Relaxed crystal structures

Cr2O3 (R-3c), relaxed in r2SCAN+U+rVV10:
{"group": "R-3c", "cell": {"a": 4.955, "c": 13.6}, "sites": [["Cr", "12c", 0, 0, 0.3475], ["O", "18e", 0.3061, 0, 0.25]]}

Ca2Cr2O5 (Ima2), relaxed in r2SCAN+U+rVV10:
{"group": "Ima2", "cell": {"a": 14.912, "b": 5.506, "c": 5.319}, "sites": [["Ca", "8c", 0.104, 0.021, 0.49], ["Cr", "4a", 0, 0, -0.0049], ["Cr", "4b", 0.25, 0.9343, 0.9416], ["O", "8c", 0.9867, 0.2519, 0.2437], ["O", "8c", 0.1356, 0.0578, 0.0055], ["O", "4b", 0.25, 0.8814, 0.5864]]}

Cr3(PO4)2 (C2), relaxed in r2SCAN+U+rVV10:
{"group": "C2", "cell": {"a": 5.636, "b": 9.249, "c": 6.288, "beta": 117.31}, "sites": [["P", "2a", 0, 0, 0], ["P", "2b", 0, 0.2579, 0.5], ["Cr", "2a", 0, 0.3641, 0], ["Cr", "2a", 0, 0.6633, 0], ["Cr", "2b", 0, 0.6016, 0.5], ["O", "4c", 0.2313, 0.1084, 0.1492], ["O", "4c", 0.0954, 0.903, 0.8582], ["O", "4c", 0.0477, 0.356, 0.3297], ["O", "4c", 0.2437, 0.1578, 0.6439]]}

CsCrO2 (Pna21), relaxed in r2SCAN+U+rVV10:
{"group": "Pna2_1", "cell": {"a": 5.576, "b": 8.984, "c": 5.811}, "sites": [["Cs", "4a", 0.9869, 0.6226, 0], ["Cr", "4a", 0.9701, 0.1268, -0.007], ["O", "4a", 0.1576, 0.2964, 0.0282], ["O", "4a", -0.0034, 0.9745, 0.2107]]}

Cr2GeO6 (P21), relaxed in r2SCAN+U+rVV10:
{"group": "P2_1", "cell": {"a": 5.267, "b": 4.392, "c": 7.299, "beta": 93.43}, "sites": [["Ge", "2a", 0.0832, 0, 0.835], ["Cr", "2a", 0.4181, 0.001, 0.1673], ["Cr", "2a", 0.7494, 0.0004, 0.5007], ["O", "2a", 0.8822, 0.3015, 0.9367], ["O", "2a", 0.2863, 0.6988, 0.7324], ["O", "2a", 0.2116, 0.3014, 0.2653], ["O", "2a", 0.62, 0.6957, 0.0681], ["O", "2a", 0.5489, 0.3021, 0.6008], ["O", "2a", 0.949, 0.694, 0.396]]}

Cr2O3F (Cc), relaxed in r2SCAN+U+rVV10:
{"group": "Cc", "cell": {"a": 5.929, "b": 8.932, "c": 5.373, "beta": 123.6}, "sites": [["Cr", "4a", 0.9975, 0.8741, 0.995], ["Cr", "4a", 0.5317, 0.8604, 0.0246], ["O", "4a", 0.8574, 0.0287, 0.7014], ["O", "4a", 0.6741, 0.7196, 0.3227], ["F", "4a", 0.3671, 1.024, 0.712], ["O", "4a", 0.1654, 0.7273, 0.3125]]}

CrOF2 (Cc), relaxed in r2SCAN+U+rVV10:
{"group": "Cc", "cell": {"a": 8.314, "b": 4.72, "c": 5.083, "beta": 121.67}, "sites": [["Cr", "4a", 0.995, 0.2236, 0.003], ["F", "4a", 0.2499, 0.1047, 0.2509], ["O", "4a", 0.9269, 0.0689, 0.2442], ["F", "4a", 0.068, 0.5673, 0.2501]]}

NiCrO3 (R3c), relaxed in r2SCAN+U+rVV10:
{"group": "R3c", "cell": {"a": 4.924, "c": 13.389}, "sites": [["Ni", "6a", 0, 0, 0.296], ["Cr", "6a", 0, 0, -0.0068], ["O", "18b", 0.0313, 0.3564, 0.0615]]}

MgCrO3 (Pc), relaxed in r2SCAN+U+rVV10:
{"group": "Pc", "cell": {"a": 7.265, "b": 4.986, "c": 5.286, "beta": 94.53}, "sites": [["Mg", "2a", 0, 0.2471, 0], ["Mg", "2a", 0.4994, 0.2526, 0.0003], ["Cr", "2a", 0.2134, 0.2503, 0.5815], ["Cr", "2a", 0.7124, 0.254, 0.5825], ["O", "2a", 0.1248, 0.0612, 0.3016], ["O", "2a", 0.252, 0.4224, 0.9122], ["O", "2a", 0.4477, 0.1257, 0.6079], ["O", "2a", 0.6275, 0.4558, 0.2857], ["O", "2a", 0.7538, 0.0637, 0.9178], ["O", "2a", 0.9475, 0.3778, 0.6125]]}

Cr2O3F (Amm2), relaxed in r2SCAN+U+rVV10:
{"group": "Amm2", "cell": {"a": 2.953, "b": 6.175, "c": 6.512}, "sites": [["Cr", "2a", 0, 0, 0], ["Cr", "2b", 0.5, 0, 0.4655], ["O", "2a", 0, 0, 0.2886], ["O", "4e", 0.5, 0.199, 0.9875], ["F", "2a", 0, 0, 0.681]]}

BaCrO3 (Cc), relaxed in r2SCAN+U+rVV10:
{"group": "Cc", "cell": {"a": 5.734, "b": 9.868, "c": 4.829, "beta": 92.31}, "sites": [["Ba", "4a", 0, 0.1663, 0], ["Cr", "4a", 0.0024, 0.4879, 0.741], ["O", "4a", 0.0133, 0.3459, 0.5085], ["O", "4a", 0.2203, 0.4177, 0.0292], ["O", "4a", 0.2713, 0.0646, 0.4691]]}

PbCrO3 (R3c), relaxed in r2SCAN+U+rVV10:
{"group": "R3c", "cell": {"a": 5.463, "c": 13.253}, "sites": [["Pb", "6a", 0, 0, 0], ["Cr", "6a", 0, 0, 0.2411], ["O", "18b", 0.4386, 0.0058, 0.9859]]}
